Relaxed surfaces of Cu3O2 (R-3m)

Miller indices refer to the conventional cell with roughly a = 5.9 Å, c = 6.5 Å. A slab's termination, or an adsorbate's site, needn't be the most stable one. Unless it was free, the lattice is the bulk crystal's, which may come from another functional.

A (11-20) slab (9 Cu and 6 O atoms, net moment 2.9 μB), relaxed in r2SCAN:
15
Lattice="3.9859 0 0 -0.593 5.3908 0 0 0 22.9043" pbc="T T F"
O 2.716 1.632 8.372
O 0.096 4.106 8.366
Cu 1.406 2.869 8.491
Cu 1.703 0.173 8.562
Cu 3.654 1.553 9.925
Cu 3.15 4.189 9.922
Cu 1.708 0.177 11.452
O 0.636 1.633 11.452
O 2.187 4.112 11.452
Cu 3.654 1.553 12.979
Cu 3.15 4.189 12.983
Cu 1.703 0.173 14.342
Cu 1.406 2.869 14.413
O 2.716 1.632 14.532
O 0.096 4.106 14.539

A (11-20) slab with F added as an adsorbate (18 Cu, 1 F and 12 O atoms, net moment 6.9 μB), relaxed in r2SCAN with the first 18 atoms held:
31
Lattice="3.3929 5.3908 0 -4.5789 5.3908 0 0 0 22.9043" pbc="T T F"
O -1.27 1.632 7.122
O 0.096 4.106 7.116
O -1.863 7.023 7.122
O -0.497 9.497 7.116
Cu 1.406 2.869 7.241
Cu 0.813 8.26 7.241
Cu -2.876 5.564 7.312
Cu 1.11 5.564 7.312
Cu -0.332 1.553 8.675
Cu -0.836 4.189 8.672
Cu -0.925 6.944 8.675
Cu -1.429 9.58 8.672
O 0.636 1.633 10.202
O -1.799 4.112 10.202
O 2.187 4.112 10.202
Cu -2.871 5.568 10.202
Cu 1.115 5.568 10.202
O 0.043 7.024 10.202
Cu -0.539 1.707 11.568
Cu -0.787 4.188 11.728
Cu -1.012 6.86 11.665
Cu -1.626 9.669 11.831
O -1.623 1.984 12.981
Cu 1.005 5.757 12.991
O -1.883 6.844 13.23
Cu 0.379 8.483 13.155
O 0.206 4.188 13.256
Cu 1.477 2.863 13.386
Cu -3.215 5.601 13.506
O -0.998 9.592 13.54
F 0.612 1.61 14.603

A (11-20) slab (18 Cu and 12 O atoms, net moment 5.9 μB), relaxed in r2SCAN with the first 18 atoms held:
30
Lattice="3.3929 5.3908 0 -4.5789 5.3908 0 0 0 22.9043" pbc="T T F"
O -1.27 1.632 7.122
O 0.096 4.106 7.116
O -1.863 7.023 7.122
O -0.497 9.497 7.116
Cu 1.406 2.869 7.241
Cu 0.813 8.26 7.241
Cu -2.876 5.564 7.312
Cu 1.11 5.564 7.312
Cu -0.332 1.553 8.675
Cu -0.836 4.189 8.672
Cu -0.925 6.944 8.675
Cu -1.429 9.58 8.672
O 0.636 1.633 10.202
O -1.799 4.112 10.202
O 2.187 4.112 10.202
Cu -2.871 5.568 10.202
Cu 1.115 5.568 10.202
O 0.043 7.024 10.202
Cu -0.34 1.562 11.725
Cu -0.846 4.198 11.738
Cu -0.933 6.948 11.725
Cu -1.44 9.584 11.739
Cu -2.895 5.569 13.095
Cu 1.096 5.581 13.089
Cu 1.39 2.879 13.157
Cu 0.791 8.271 13.161
O -1.284 1.65 13.272
O 0.086 4.122 13.293
O -1.88 7.03 13.272
O -0.52 9.506 13.301

A (11-20) slab (12 Cu and 8 O atoms, net moment 3.9 μB), relaxed in r2SCAN:
20
Lattice="3.9859 0 0 -0.593 5.3908 0 0 0 25.8258" pbc="T T F"
O 2.795 1.6 8.384
O 0.174 4.075 8.373
Cu 1.481 2.835 8.505
Cu 1.781 0.141 8.579
Cu 3.731 1.512 9.938
Cu 3.216 4.142 9.924
Cu 1.773 0.121 11.429
O 0.702 1.577 11.477
O 2.25 4.055 11.456
Cu 3.616 1.468 12.922
Cu 3.319 4.163 12.904
O 0.405 4.272 14.348
O 2.546 1.36 14.369
Cu 1.476 2.817 14.397
Cu 3.513 1.446 15.902
Cu 3.435 4.207 15.888
Cu 1.485 2.836 17.247
Cu 1.777 0.139 17.321
O 2.498 4.295 17.442
O 0.47 1.38 17.453

A (0001) slab (15 Cu and 10 O atoms, net moment 4.2 μB), relaxed in r2SCAN:
25
Lattice="5.8429 0 0 2.9214 5.0601 0 0 0 23.9344" pbc="T T F"
O 0 0 7.092
Cu 1.428 0.824 7.811
Cu 4.415 0.824 7.811
Cu 2.921 3.411 7.811
O 2.921 1.687 8.306
O 5.843 3.373 9.166
Cu 5.843 1.685 9.84
Cu 4.38 4.218 9.84
Cu 7.305 4.218 9.84
O 0 0 10.518
O 2.921 1.687 11.315
Cu 2.921 0 11.967
Cu 1.461 2.53 11.967
Cu 4.382 2.53 11.967
O 5.843 3.373 12.619
O 0 0 13.416
Cu 1.459 0.842 14.095
Cu 4.384 0.842 14.095
Cu 2.921 3.375 14.095
O 2.921 1.687 14.769
O 5.843 3.373 15.629
Cu 5.843 1.649 16.123
Cu 4.349 4.236 16.123
Cu 7.336 4.236 16.123
O 0 0 16.842

A (01-12) slab (24 Cu and 16 O atoms, net moment 7.8 μB), relaxed in r2SCAN:
40
Lattice="3.9859 0 0 0 11.6858 0 0 0 24.9215" pbc="T T F"
O 0.405 2.921 7.99
O 2.434 5.917 8.165
O 2.434 11.612 8.165
Cu 3.415 1.432 8.287
Cu 3.415 4.411 8.287
Cu 3.502 7.348 8.428
O 0.539 8.764 8.361
Cu 3.502 10.18 8.428
Cu 1.401 2.921 9.488
Cu 1.367 5.9 9.627
Cu 1.367 11.628 9.627
O 2.125 8.764 10.94
Cu 3.227 7.33 11.021
Cu 3.227 10.199 11.021
Cu 3.353 1.401 11.077
O 2.305 2.921 11.103
Cu 3.353 4.441 11.077
O 0.378 5.929 11.154
O 0.378 11.6 11.154
Cu 1.055 8.764 12.383
Cu 1.152 2.921 12.539
O 1.829 0.086 13.767
O 1.829 5.757 13.767
Cu 2.84 7.244 13.845
O 3.887 8.764 13.818
Cu 2.84 10.284 13.845
Cu 2.966 1.487 13.901
Cu 2.966 4.356 13.901
O 0.082 2.921 13.982
Cu 0.839 0.058 15.294
Cu 0.839 5.785 15.294
Cu 0.806 8.764 15.434
Cu 2.691 1.505 16.494
Cu 2.691 4.337 16.494
O 1.668 2.921 16.561
Cu 2.778 7.274 16.634
Cu 2.778 10.254 16.634
O 3.759 0.074 16.756
O 3.759 5.769 16.756
O 1.802 8.764 16.931

A (01-12) slab (12 Cu and 8 O atoms, net moment 3.9 μB), relaxed in r2SCAN with the first 10 atoms held:
20
Lattice="3.9859 0 0 0 5.8429 0 0 0 23.6753" pbc="T T F"
O 2.184 2.921 9.765
Cu 3.245 1.461 9.867
Cu 3.245 4.382 9.867
O 0.319 0 9.968
Cu 1.103 2.921 11.215
O 1.888 0 12.461
Cu 2.948 1.461 12.562
Cu 2.948 4.382 12.562
O 0.023 2.921 12.664
Cu 0.807 0 13.91
O 2.539 0 7.095
O 0.544 2.921 7.168
Cu 3.55 1.48 7.277
Cu 3.55 4.363 7.277
Cu 1.384 0 8.493
Cu 0.814 2.921 14.348
O 3.811 0 15.428
Cu 2.791 1.479 15.462
Cu 2.791 4.363 15.462
O 1.786 2.921 15.861
